Relaxed structures: Hg0.0625Zn0.125Cd0.8125S0.5Se0.1875Te0.3125/ZnTe on ZnTe(001)

Each layer is strained to the substrate's lattice, and an alloy is one quasirandom cell.

Bulk Hg0.0625Zn0.125Cd0.8125S0.5Se0.1875Te0.3125, strained in its (001) plane (13 Cd, 1 Hg, 8 S, 3 Se, 5 Te and 2 Zn atoms), relaxed in r2SCAN+rVV10:
32
Lattice="8.6083 0 0 0 8.6083 0 0 0 12.0002" pbc="T T T"
Hg 4.255 0.049 0.451
Cd 0.122 8.563 0.482
Cd 4.332 4.294 0.617
Cd 8.558 4.348 0.703
S 6.403 4.382 2.1
Se 2.182 8.546 2.131
Te 6.467 8.585 2.119
Se 2.186 4.362 2.168
Cd 2.197 2.131 3.591
Cd 6.416 2.346 3.582
Cd 6.281 6.321 3.782
Cd 2.342 6.48 3.8
Te 8.597 2.205 5.281
Te -0.001 6.375 5.326
Te 4.328 2.082 5.391
S 4.327 6.524 5.449
Zn 4.446 8.454 6.819
Cd 4.284 4.418 6.945
Cd 8.443 0.004 6.951
Cd 0.035 4.264 7.152
S 6.281 8.563 8.301
Te 2.272 0.067 8.352
S 6.412 4.322 8.381
S 2.213 4.209 8.466
Cd 6.357 2.128 9.692
Zn 2.251 2.29 9.798
Cd 6.421 6.459 9.775
Cd 2.152 6.329 9.872
Se 0.088 2.208 11.069
S 4.201 2.234 11.101
S 4.314 6.401 11.195
S 8.57 6.396 11.162

A superlattice of the two layers (20 Cd, 2 Hg, 10 S, 5 Se, 33 Te and 26 Zn atoms), relaxed in r2SCAN:
96
Lattice="8.6083 0 0 0 8.6083 0 0 0 36.2697" pbc="T T T"
Hg 4.3 0.007 0.501
Cd 0.131 8.568 0.638
Cd 4.343 4.338 0.723
Cd 8.582 4.378 0.824
S 6.414 4.416 2.195
Se 2.235 8.555 2.213
Te 6.463 8.567 2.236
Se 2.21 4.377 2.273
Cd 6.417 2.355 3.637
Cd 2.219 2.129 3.67
Cd 6.295 6.324 3.901
Cd 2.353 6.508 3.886
Te 8.603 2.206 5.323
Te 0.022 6.368 5.404
Te 4.345 2.082 5.455
S 4.329 6.521 5.527
Zn 4.447 8.456 6.866
Cd 8.45 0.011 6.989
Cd 4.284 4.412 6.996
Cd 0.048 4.245 7.2
S 6.287 8.561 8.321
Te 2.279 0.064 8.379
S 6.419 4.315 8.403
S 2.221 4.199 8.502
Cd 6.357 2.12 9.691
Zn 2.26 2.275 9.811
Cd 6.413 6.457 9.771
Cd 2.16 6.326 9.882
Se 0.087 2.19 11.039
S 4.21 2.225 11.094
S 8.564 6.395 11.132
S 4.321 6.391 11.195
Hg 4.258 0.045 12.429
Cd 0.116 8.554 12.445
Cd 4.351 4.279 12.598
Cd 8.527 4.334 12.628
Se 2.154 4.341 14.06
S 6.42 4.339 14.069
Se 2.173 8.541 14.076
Te 6.47 8.584 14.077
Cd 2.15 2.14 15.496
Cd 6.444 2.313 15.572
Cd 6.29 6.309 15.689
Cd 2.296 6.432 15.675
Te 8.601 6.427 17.245
Te 0.012 2.165 17.277
Te 4.277 2.161 17.281
S 4.29 6.414 17.287
Zn 4.276 4.459 18.617
Zn 4.307 8.416 18.57
Zn 8.585 8.585 18.718
Zn 0.018 4.309 18.764
Te 2.178 8.571 20.139
Te 2.184 4.334 20.2
Te 6.416 4.33 20.161
Te 6.407 8.575 20.155
Zn 2.173 2.135 21.63
Zn 6.405 2.151 21.626
Zn 2.147 6.47 21.704
Zn 6.452 6.453 21.689
Te 8.593 2.148 23.107
Te 4.292 2.145 23.173
Te 4.302 6.456 23.193
Te 8.599 6.459 23.186
Zn 4.298 0.002 24.679
Zn 8.595 0.023 24.661
Zn 4.293 4.295 24.676
Zn 8.6 4.282 24.657
Te 2.14 0.007 26.167
Te 6.452 0.008 26.169
Te 2.14 4.302 26.171
Te 6.452 4.303 26.171
Zn 2.15 2.153 27.672
Zn 6.454 2.153 27.672
Zn 2.15 6.461 27.671
Zn 6.454 6.462 27.67
Te 4.304 2.152 29.174
Te 8.605 2.16 29.169
Te 4.304 6.476 29.185
Te 8.606 6.481 29.174
Zn 0.009 0.022 30.69
Zn 4.301 0.02 30.71
Zn 4.32 4.306 30.667
Zn 8.594 4.32 30.655
Te 2.145 4.311 32.139
Te 2.145 0.036 32.213
Te 6.47 0.018 32.202
Te 6.468 4.3 32.179
Zn 2.143 6.447 33.65
Zn 2.115 2.211 33.71
Zn 6.501 2.162 33.721
Zn 6.47 6.458 33.679
Te 4.296 6.403 35.119
Te 4.303 2.238 35.153
Te 0.016 6.417 35.17
Te 0.013 2.215 35.275
